Relaxed structures: Au(111) on SiO2(001) (α-cristobalite structure)

The metal film is strained to fit the substrate, and the learned potential PET-MAD placed it. DFT then relaxed the substrate's upper half and the film's two nearest planes, with the rest of the film rigid.

The substrate's slab alone (48 O and 24 Si atoms), relaxed in r2SCAN+rVV10:
72
Lattice="4.8969 0 0 0 14.6908 0 0 0 33.1696" pbc="T T F"
O 1.147 1.602 5.5
O 1.147 6.499 5.5
O 1.147 11.396 5.5
Si 1.541 2.886 6.191
Si 1.541 7.783 6.191
Si 1.541 12.68 6.191
O 3.012 3.51 6.319
O 3.012 8.407 6.319
O 3.012 13.304 6.319
O 0.602 3.777 7.143
O 0.602 8.673 7.143
O 0.602 13.57 7.143
Si 3.949 3.969 7.555
Si 3.949 8.866 7.555
Si 3.949 13.763 7.555
O 3.718 0.605 7.981
O 3.718 5.502 7.981
O 3.718 10.399 7.981
O 3.603 3.058 8.854
O 3.603 7.955 8.854
O 3.603 12.852 8.854
Si 3.369 1.516 9.265
Si 3.369 6.412 9.265
Si 3.369 11.309 9.265
O 1.819 1.313 9.672
O 1.819 6.21 9.672
O 1.819 11.107 9.672
O 4.269 1.137 10.552
O 4.269 6.034 10.552
O 4.269 10.931 10.552
Si 0.919 0.921 10.955
Si 0.919 5.818 10.955
Si 0.919 10.715 10.955
O 1.147 4.272 11.356
O 1.147 9.169 11.356
O 1.147 14.066 11.356
O 1.277 1.82 12.248
O 1.307 6.728 12.237
O 1.3 11.614 12.239
Si 1.497 3.366 12.642
Si 1.575 13.152 12.611
Si 1.504 8.281 12.669
O 3.144 13.363 12.934
O 3.042 3.58 13.052
O 3.023 8.536 13.142
O 0.592 3.731 13.937
O 0.574 8.635 13.932
O 0.703 13.575 13.907
Si 4.023 13.749 14.228
Si 3.937 3.931 14.34
Si 3.956 8.899 14.422
O 3.795 0.635 14.586
O 3.71 5.46 14.789
O 3.78 10.418 14.889
O 3.626 12.941 15.539
O 3.549 2.992 15.608
O 3.638 7.914 15.675
Si 3.385 1.435 15.924
Si 3.41 6.39 16.084
Si 3.437 11.412 16.144
O 1.87 1.064 16.366
O 1.898 11.236 16.513
O 1.879 6.207 16.576
Si 0.806 0.162 17.095
O 4.312 0.911 17.165
Si 0.9 5.159 17.288
O 4.36 5.872 17.297
O 4.421 11.272 17.378
O 1.048 13.434 17.593
O 1.228 3.741 17.701
Si 1.038 11.662 17.878
O 1.561 11.358 19.266

The strained film alone (40 Au atoms), relaxed in r2SCAN+rVV10:
40
Lattice="4.8969 0 0 0 14.6908 0 0 0 33.1696" pbc="T T F"
Au 1.149 0.797 20.376
Au 3.597 2.267 20.366
Au 1.148 3.737 20.367
Au 3.594 5.207 20.363
Au 1.143 6.68 20.363
Au 3.592 8.146 20.368
Au 1.141 9.625 20.366
Au 3.579 11.09 20.367
Au 1.153 12.537 20.376
Au 3.6 14.017 20.369
Au 2.824 0.791 22.787
Au 0.369 2.262 22.79
Au 2.818 3.731 22.782
Au 0.369 5.198 22.786
Au 2.822 6.668 22.788
Au 0.372 8.137 22.782
Au 2.819 9.605 22.783
Au 0.369 11.07 22.787
Au 2.824 12.545 22.791
Au 0.376 14.007 22.773
Au 4.486 0.789 25.156
Au 2.038 2.258 25.156
Au 4.486 3.727 25.156
Au 2.038 5.196 25.156
Au 4.486 6.665 25.156
Au 2.038 8.134 25.156
Au 4.486 9.603 25.156
Au 2.038 11.072 25.156
Au 4.486 12.541 25.156
Au 2.038 14.01 25.156
Au 1.222 0.789 27.523
Au 3.67 2.258 27.523
Au 1.222 3.727 27.523
Au 3.67 5.196 27.523
Au 1.222 6.665 27.523
Au 3.67 8.134 27.523
Au 1.222 9.603 27.523
Au 3.67 11.072 27.523
Au 1.222 12.541 27.523
Au 3.67 14.01 27.523

The substrate's slab alone (48 O and 24 Si atoms), relaxed in r2SCAN+rVV10:
72
Lattice="4.8969 0 0 0 14.6908 0 0 0 33.1696" pbc="T T F"
O 1.147 1.602 5.5
O 1.147 6.499 5.5
O 1.147 11.396 5.5
Si 1.541 2.886 6.191
Si 1.541 7.783 6.191
Si 1.541 12.68 6.191
O 3.012 3.51 6.319
O 3.012 8.407 6.319
O 3.012 13.304 6.319
O 0.602 3.777 7.143
O 0.602 8.673 7.143
O 0.602 13.57 7.143
Si 3.949 3.969 7.555
Si 3.949 8.866 7.555
Si 3.949 13.763 7.555
O 3.718 0.605 7.981
O 3.718 5.502 7.981
O 3.718 10.399 7.981
O 3.603 3.058 8.854
O 3.603 7.955 8.854
O 3.603 12.852 8.854
Si 3.369 1.516 9.265
Si 3.369 6.412 9.265
Si 3.369 11.309 9.265
O 1.819 1.313 9.672
O 1.819 6.21 9.672
O 1.819 11.107 9.672
O 4.269 1.137 10.552
O 4.269 6.034 10.552
O 4.269 10.931 10.552
Si 0.919 0.921 10.955
Si 0.919 5.818 10.955
Si 0.919 10.715 10.955
O 1.147 4.272 11.356
O 1.147 9.169 11.356
O 1.147 14.066 11.356
O 1.301 1.824 12.239
O 1.301 6.721 12.239
O 1.301 11.618 12.239
Si 1.528 3.37 12.64
Si 1.528 8.267 12.64
Si 1.528 13.164 12.64
O 3.076 3.586 13.044
O 3.076 8.483 13.044
O 3.076 13.38 13.044
O 0.629 3.761 13.924
O 0.629 8.658 13.924
O 0.629 13.555 13.924
Si 3.975 3.964 14.33
Si 3.975 8.861 14.33
Si 3.975 13.758 14.33
O 3.74 0.611 14.741
O 3.74 5.508 14.741
O 3.74 10.404 14.741
O 3.627 3.055 15.615
O 3.627 7.952 15.615
O 3.627 12.848 15.615
Si 3.396 1.52 16.041
Si 3.396 6.417 16.041
Si 3.396 11.314 16.041
O 1.848 1.327 16.454
O 1.848 6.224 16.454
O 1.848 11.121 16.454
O 4.334 1.06 17.274
O 4.334 5.957 17.274
O 4.334 10.854 17.274
Si 0.907 0.433 17.401
Si 0.907 5.33 17.401
Si 0.907 10.227 17.401
O 1.299 4.039 18.086
O 1.299 8.936 18.086
O 1.299 13.833 18.086

The strained film alone (40 Au atoms), relaxed in r2SCAN+rVV10:
40
Lattice="4.8969 0 0 0 14.6908 0 0 0 33.1696" pbc="T T F"
Au 0.9 0.469 20.266
Au 3.35 1.931 20.257
Au 0.898 3.401 20.263
Au 3.35 4.864 20.26
Au 0.903 6.33 20.265
Au 3.353 7.801 20.278
Au 0.909 9.272 20.27
Au 3.363 10.741 20.275
Au 0.909 12.22 20.268
Au 3.352 13.682 20.273
Au 2.554 0.478 22.686
Au 0.103 1.946 22.688
Au 2.55 3.411 22.683
Au 0.102 4.88 22.687
Au 2.551 6.343 22.682
Au 0.105 7.816 22.689
Au 2.553 9.283 22.69
Au 0.108 10.757 22.694
Au 2.555 12.226 22.689
Au 0.108 13.698 22.693
Au 4.199 0.493 25.061
Au 1.75 1.962 25.061
Au 4.199 3.432 25.061
Au 1.75 4.901 25.061
Au 4.199 6.37 25.061
Au 1.75 7.839 25.061
Au 4.199 9.308 25.061
Au 1.75 10.777 25.061
Au 4.199 12.246 25.061
Au 1.75 13.715 25.061
Au 0.934 0.493 27.428
Au 3.383 1.962 27.428
Au 0.934 3.432 27.428
Au 3.383 4.901 27.428
Au 0.934 6.37 27.428
Au 3.383 7.839 27.428
Au 0.934 9.308 27.428
Au 3.383 10.777 27.428
Au 0.934 12.246 27.428
Au 3.383 13.715 27.428
